Relaxed structures: Fm-3m ScSb(100) on F-43m BeSe(100)

8 cells of ScSb(100) on 10 of BeSe(100), with [010] along [02-1]; the film is strained by −1.8% and −1.8% in the plane and +0.8% along its normal. The learned potential PET-MAD placed the film on the substrate, for up to three pairs of terminations. DFT then relaxed up to 6 Å on each side of the interface, with the rest of the substrate held and the rest of the film rigid, and the same atoms of each slab alone.

The interface (70 Be, 32 Sb, 32 Sc and 70 Se atoms), relaxed in r2SCAN+rVV10:
204
Lattice="-3.6455 10.9365 0 -10.9365 -3.6455 0 0 0 40.96" pbc="T T F"
Be -9.101 -1.821 6.61
Be -12.747 1.825 6.61
Be -5.456 1.825 6.61
Be -9.101 5.47 6.61
Be -5.456 9.116 6.61
Se -5.467 -0.166 6.685
Se -9.114 0.169 6.685
Se -1.823 0.169 6.685
Se -9.112 3.479 6.685
Se -1.821 3.479 6.685
Se -12.759 3.814 6.685
Se -5.468 3.814 6.685
Se -12.758 7.125 6.685
Se -5.467 7.125 6.685
Se -9.114 7.46 6.685
Be -10.935 -3.645 8.021
Be -10.936 -0.004 8.023
Be -7.29 0 8.021
Be -3.645 -0.004 8.023
Be -10.935 3.646 8.021
Be -7.29 3.641 8.023
Be -3.644 3.646 8.021
Be -10.936 7.287 8.023
Be -7.29 7.291 8.021
Be -3.645 7.287 8.023
Se -10.93 -1.826 9.33
Se -7.296 -1.824 9.327
Se -10.942 1.822 9.327
Se -7.284 1.82 9.33
Se -3.651 1.822 9.327
Se -10.93 5.465 9.33
Se -7.296 5.467 9.327
Se -3.639 5.465 9.33
Se -7.284 9.111 9.33
Se -3.651 9.113 9.327
Be -9.113 -1.823 10.616
Be -5.468 -1.822 10.606
Be -9.114 1.823 10.606
Be -5.468 1.823 10.616
Be -1.823 1.823 10.606
Be -12.759 5.469 10.606
Be -9.113 5.468 10.616
Be -5.468 5.469 10.606
Be -1.822 5.468 10.616
Be -5.468 9.114 10.616
Se -9.114 0 11.89
Se -5.468 0 11.89
Se -1.823 0 11.89
Se -12.759 3.646 11.89
Se -9.114 3.645 11.89
Se -5.468 3.646 11.89
Se -1.823 3.646 11.89
Se -12.759 7.291 11.89
Se -9.114 7.291 11.89
Se -5.468 7.291 11.89
Be -10.937 0 13.179
Be -7.291 0 13.179
Be -3.646 0 13.179
Be 0 0 13.179
Be -10.937 3.646 13.179
Be -7.291 3.646 13.179
Be -3.646 3.646 13.179
Be -10.937 7.291 13.179
Be -7.291 7.291 13.179
Be -3.646 7.291 13.179
Se -10.937 -1.823 14.468
Se -7.291 -1.823 14.468
Se -10.937 1.823 14.468
Se -7.291 1.823 14.468
Se -3.646 1.823 14.468
Se -10.937 5.468 14.468
Se -7.291 5.468 14.468
Se -3.646 5.468 14.468
Se -7.291 9.114 14.468
Se -3.646 9.114 14.468
Be -9.114 -1.823 15.757
Be -5.468 -1.823 15.757
Be -9.114 1.823 15.757
Be -5.468 1.823 15.757
Be -1.823 1.823 15.757
Be -12.759 5.468 15.757
Be -9.114 5.468 15.757
Be -5.468 5.468 15.757
Be -1.823 5.468 15.757
Be -5.468 9.114 15.757
Se -9.114 0 17.045
Se -5.468 0 17.045
Se -1.823 0 17.045
Se -12.759 3.646 17.045
Se -9.114 3.645 17.045
Se -5.468 3.646 17.045
Se -1.823 3.646 17.045
Se -12.759 7.291 17.045
Se -9.114 7.291 17.045
Se -5.468 7.291 17.045
Be -10.936 0.001 18.312
Be -7.301 0.004 18.332
Be -0.016 0.011 18.328
Be -10.921 3.636 18.328
Be -3.636 3.643 18.332
Be -10.935 7.327 18.307
Be -7.291 7.291 18.32
Be -3.648 7.256 18.307
Be -3.635 0.007 18.357
Be -7.302 3.639 18.357
Se -10.979 -1.792 19.613
Se -7.32 -1.81 19.614
Se -10.894 1.794 19.612
Se -7.31 1.797 19.647
Se -3.628 1.85 19.647
Se -10.914 5.506 19.557
Se -7.3 5.5 19.625
Se -3.618 5.457 19.615
Se -7.282 9.084 19.624
Se -3.668 9.077 19.557
Be -12.76 5.469 20.749
Be -9.177 -1.8 20.883
Be -5.491 -1.766 20.887
Be -12.697 1.803 20.882
Be -5.469 1.824 20.906
Be -5.446 5.413 20.89
Be -9.146 5.539 20.892
Be -5.437 9.046 20.893
Be -9.112 1.746 20.975
Be -1.825 1.902 20.975
Se -12.58 3.707 22.054
Se -12.939 7.232 22.054
Se -5.432 0.006 22.176
Se -1.709 -0.042 22.152
Se -5.507 3.639 22.179
Se -9.228 3.691 22.152
Se -9.044 -0.137 22.341
Se -1.893 3.787 22.339
Se -5.449 7.176 22.29
Se -9.133 7.409 22.288
Be -3.573 -0.588 22.99
Be -7.366 4.241 22.988
Be -3.477 7.144 23.067
Be -11.105 7.447 23.066
Be -10.937 0.004 23.363
Sc -10.914 4.307 24.33
Sc -3.668 10.289 24.333
Sb -10.093 1.764 25.249
Sb -0.841 1.896 25.25
Sb -8.159 5.305 25.161
Sc -5.482 6.505 25.234
Sc -9.099 8.092 25.233
Sb -6.423 9.293 25.162
Sc -8.989 -0.915 25.318
Sc -1.944 4.577 25.321
Sb -11.837 7.135 25.327
Sb -2.743 7.463 25.327
Sb -6.309 -0.053 25.408
Sb -4.624 3.717 25.409
Sc -3.67 1.07 25.62
Sc -7.263 2.594 25.619
Sc -10.076 1.811 28.248
Sc -0.857 1.852 28.248
Sb -10.946 4.535 28.224
Sc -8.22 5.439 28.219
Sb -5.502 6.433 28.232
Sb -9.078 8.166 28.231
Sc -6.36 9.16 28.22
Sb -3.634 10.064 28.223
Sb -9.084 -0.931 28.275
Sc -6.363 -0.04 28.316
Sc -4.571 3.703 28.317
Sb -1.849 4.594 28.276
Sc -11.815 7.246 28.286
Sc -2.765 7.354 28.286
Sb -3.618 0.953 28.402
Sb -7.316 2.71 28.401
Sb -6.379 0.009 31.189
Sb -10.024 1.831 31.189
Sb -0.911 1.831 31.189
Sb -4.556 3.654 31.189
Sb -8.202 5.477 31.189
Sb -11.847 7.3 31.189
Sb -2.733 7.3 31.189
Sb -6.379 9.122 31.189
Sc -9.111 -0.904 31.287
Sc -3.643 0.918 31.287
Sc -7.288 2.741 31.287
Sc -10.934 4.564 31.287
Sc -1.82 4.564 31.287
Sc -5.465 6.387 31.287
Sc -9.111 8.209 31.287
Sc -3.643 10.032 31.287
Sc -6.38 0.013 34.03
Sc -10.026 1.836 34.03
Sc -0.912 1.836 34.03
Sc -4.557 3.658 34.03
Sc -8.203 5.481 34.03
Sc -11.848 7.304 34.03
Sc -2.735 7.304 34.03
Sc -6.38 9.127 34.03
Sb -9.113 -0.9 34.367
Sb -3.645 0.923 34.367
Sb -7.29 2.745 34.367
Sb -10.936 4.568 34.367
Sb -1.822 4.568 34.367
Sb -5.468 6.391 34.367
Sb -9.113 8.214 34.367
Sb -3.645 10.036 34.367

The strained slab of Fm-3m ScSb(100) alone (32 Sb and 32 Sc atoms), relaxed in r2SCAN+rVV10:
64
Lattice="-3.6455 10.9365 0 -10.9365 -3.6455 0 0 0 22.4" pbc="T T F"
Sb -6.378 0.017 6.636
Sb -10.024 1.84 6.636
Sb -0.91 1.84 6.636
Sb -4.556 3.663 6.636
Sb -8.201 5.486 6.636
Sb -11.847 7.308 6.636
Sb -2.733 7.308 6.636
Sb -6.378 9.131 6.636
Sc -9.113 -0.894 6.928
Sc -3.644 0.929 6.928
Sc -7.29 2.751 6.928
Sc -10.935 4.574 6.928
Sc -1.822 4.574 6.928
Sc -5.467 6.397 6.928
Sc -9.113 8.22 6.928
Sc -3.644 10.042 6.928
Sc -6.378 0.013 9.656
Sc -10.023 1.836 9.656
Sc -0.909 1.836 9.656
Sc -4.555 3.659 9.656
Sc -8.2 5.482 9.656
Sc -11.846 7.304 9.656
Sc -2.732 7.304 9.656
Sc -6.378 9.127 9.656
Sb -9.112 -0.898 9.788
Sb -3.644 0.925 9.788
Sb -7.289 2.748 9.788
Sb -10.935 4.57 9.788
Sb -1.821 4.57 9.788
Sb -5.466 6.393 9.788
Sb -9.112 8.216 9.788
Sb -3.644 10.038 9.788
Sb -6.377 0.007 12.63
Sb -10.022 1.83 12.63
Sb -0.908 1.83 12.63
Sb -4.554 3.653 12.63
Sb -8.2 5.475 12.63
Sb -11.845 7.298 12.63
Sb -2.731 7.298 12.63
Sb -6.377 9.121 12.63
Sc -9.109 -0.906 12.728
Sc -3.641 0.917 12.728
Sc -7.286 2.74 12.728
Sc -10.932 4.563 12.728
Sc -1.818 4.563 12.728
Sc -5.463 6.385 12.728
Sc -9.109 8.208 12.728
Sc -3.641 10.031 12.728
Sc -6.378 0.012 15.471
Sc -10.024 1.834 15.471
Sc -0.91 1.834 15.471
Sc -4.555 3.657 15.471
Sc -8.201 5.48 15.471
Sc -11.846 7.302 15.471
Sc -2.733 7.302 15.471
Sc -6.378 9.125 15.471
Sb -9.111 -0.901 15.808
Sb -3.643 0.921 15.808
Sb -7.288 2.744 15.808
Sb -10.934 4.567 15.808
Sb -1.82 4.567 15.808
Sb -5.466 6.389 15.808
Sb -9.111 8.212 15.808
Sb -3.643 10.035 15.808

The interface (70 Be, 32 Sb, 32 Sc and 70 Se atoms), relaxed in r2SCAN+rVV10:
204
Lattice="-3.6455 10.9365 0 -10.9365 -3.6455 0 0 0 44.8" pbc="T T F"
Se -5.472 -0.001 7.228
Se -9.117 3.645 7.228
Se -1.826 3.645 7.228
Se -12.763 7.29 7.228
Se -5.472 7.29 7.228
Be -11.416 -0.001 8.779
Be -6.823 -0.001 8.777
Be -4.125 -0.001 8.779
Be -10.468 3.644 8.777
Be -7.77 3.645 8.779
Be -3.177 3.644 8.777
Be -14.114 7.29 8.777
Be -11.416 7.29 8.779
Be -6.823 7.29 8.777
Be -4.125 7.29 8.779
Se -10.936 -1.824 9.933
Se -7.295 -1.823 9.935
Se -10.94 1.822 9.935
Se -7.291 1.821 9.933
Se -3.649 1.822 9.935
Se -10.936 5.466 9.933
Se -7.295 5.468 9.935
Se -3.645 5.466 9.933
Se -7.291 9.112 9.933
Se -3.649 9.113 9.935
Be -9.116 -1.798 11.235
Be -12.761 1.847 11.235
Be -9.115 1.795 11.23
Be -5.47 1.847 11.235
Be -1.824 1.795 11.23
Be -12.761 5.441 11.23
Be -5.47 5.441 11.23
Be -9.116 5.493 11.235
Be -9.115 9.086 11.23
Be -5.47 9.138 11.235
Se -9.113 0 12.524
Se -5.468 -0.004 12.502
Se -1.822 0 12.524
Se -12.758 3.645 12.524
Se -9.113 3.642 12.502
Se -5.468 3.645 12.524
Se -1.822 3.642 12.502
Se -12.758 7.287 12.502
Se -9.113 7.291 12.524
Se -5.468 7.287 12.502
Be -10.937 0 13.792
Be -7.291 0 13.792
Be -3.646 0 13.792
Be 0 0 13.792
Be -10.937 3.646 13.792
Be -7.291 3.646 13.792
Be -3.646 3.646 13.792
Be -10.937 7.291 13.792
Be -7.291 7.291 13.792
Be -3.646 7.291 13.792
Se -10.937 -1.823 15.081
Se -7.291 -1.823 15.081
Se -10.937 1.823 15.081
Se -7.291 1.823 15.081
Se -3.646 1.823 15.081
Se -10.937 5.468 15.081
Se -7.291 5.468 15.081
Se -3.646 5.468 15.081
Se -7.291 9.114 15.081
Se -3.646 9.114 15.081
Be -9.114 -1.823 16.37
Be -5.468 -1.823 16.37
Be -9.114 1.823 16.37
Be -5.468 1.823 16.37
Be -1.823 1.823 16.37
Be -12.759 5.468 16.37
Be -9.114 5.468 16.37
Be -5.468 5.468 16.37
Be -1.823 5.468 16.37
Be -5.468 9.114 16.37
Se -9.114 0 17.659
Se -5.468 0 17.659
Se -1.823 0 17.659
Se -12.759 3.646 17.659
Se -9.114 3.645 17.659
Se -5.468 3.646 17.659
Se -1.823 3.646 17.659
Se -12.759 7.291 17.659
Se -9.114 7.291 17.659
Se -5.468 7.291 17.659
Be -10.937 0 18.948
Be -7.291 0 18.948
Be -3.646 0 18.948
Be 0 0 18.948
Be -10.937 3.646 18.948
Be -7.291 3.646 18.948
Be -3.646 3.646 18.948
Be -10.937 7.291 18.948
Be -7.291 7.291 18.948
Be -3.646 7.291 18.948
Se -10.936 -1.821 20.227
Se -7.283 -1.827 20.214
Se -10.938 1.825 20.216
Se -7.289 1.822 20.222
Se -3.649 1.826 20.216
Se -7.289 5.468 20.223
Se -3.657 5.468 20.246
Se -7.283 9.117 20.23
Se -3.645 9.114 20.219
Se -10.928 5.467 20.256
Be -9.091 -1.836 21.489
Be -12.743 1.83 21.504
Be -9.125 1.823 21.489
Be -5.458 1.821 21.496
Be -1.841 1.841 21.494
Be -12.787 5.463 21.517
Be -9.071 5.469 21.534
Be -5.504 5.465 21.531
Be -9.12 9.11 21.495
Be -5.445 9.124 21.508
Se -9.104 -0.008 22.765
Se -5.466 -0.002 22.787
Se -1.815 0.03 22.791
Se -12.775 3.635 22.817
Se -9.082 3.618 22.813
Se -5.492 3.614 22.822
Se -1.822 3.657 22.801
Se -12.769 7.293 22.805
Se -9.079 7.32 22.821
Se -5.483 7.31 22.817
Be -10.916 -0.442 23.922
Be -3.636 -0.379 23.941
Be -7.293 0.375 23.944
Be -10.92 4.127 23.894
Be -3.661 4.085 23.934
Be -10.923 6.814 23.897
Be -3.678 6.793 23.95
Be -10.945 -3.136 23.955
Be -7.288 3.126 24.025
Be -7.269 7.819 24.009
Se -10.854 5.47 25.443
Se -10.876 -1.768 25.502
Se -7.372 1.698 25.531
Se -3.747 5.429 25.491
Se -7.225 9.232 25.52
Sb -4.129 1.94 28.383
Sb -6.059 -1.699 28.462
Sb -9.634 0.157 28.541
Sb -7.805 3.836 28.52
Sb -5.986 7.376 28.538
Sc -3.286 -0.839 28.609
Sb -0.538 0.054 28.555
Sc -6.898 1.087 28.573
Sb -2.271 5.587 28.605
Sc -1.398 2.82 28.716
Sc -5.028 4.681 28.688
Sb -11.493 5.607 28.677
Sc -8.773 -2.596 28.786
Sc -10.516 2.89 28.831
Sc -8.755 6.525 28.789
Sc -3.257 8.289 28.841
Sc -4.161 1.935 31.449
Sc -6.003 -1.681 31.484
Sc -9.624 0.133 31.516
Sc -0.539 0.107 31.524
Sc -7.791 3.779 31.508
Sc -5.993 7.406 31.515
Sb -8.737 -2.603 31.645
Sb -3.271 -0.797 31.565
Sb -6.891 1.049 31.551
Sb -1.426 2.842 31.611
Sb -5.059 4.67 31.598
Sc -11.46 5.6 31.588
Sc -2.327 5.576 31.552
Sb -8.726 6.517 31.645
Sb -10.527 2.865 31.668
Sb -3.259 8.312 31.674
Sb -5.988 -1.7 34.476
Sb -9.633 0.123 34.476
Sb -0.519 0.123 34.476
Sb -4.165 1.946 34.476
Sb -7.81 3.768 34.476
Sb -11.456 5.591 34.476
Sb -2.342 5.591 34.476
Sb -5.988 7.414 34.476
Sc -8.72 -2.613 34.574
Sc -3.252 -0.79 34.574
Sc -6.897 1.032 34.574
Sc -10.542 2.855 34.574
Sc -1.429 2.855 34.574
Sc -5.074 4.678 34.574
Sc -8.72 6.501 34.574
Sc -3.251 8.323 34.574
Sc -5.989 -1.696 37.317
Sc -9.634 0.127 37.317
Sc -0.521 0.127 37.317
Sc -4.166 1.95 37.317
Sc -7.812 3.773 37.317
Sc -11.457 5.595 37.317
Sc -2.344 5.595 37.317
Sc -5.989 7.418 37.317
Sb -8.722 -2.609 37.654
Sb -3.254 -0.786 37.654
Sb -6.899 1.037 37.654
Sb -10.545 2.86 37.654
Sb -1.431 2.86 37.654
Sb -5.076 4.682 37.654
Sb -8.722 6.505 37.654
Sb -3.254 8.328 37.654
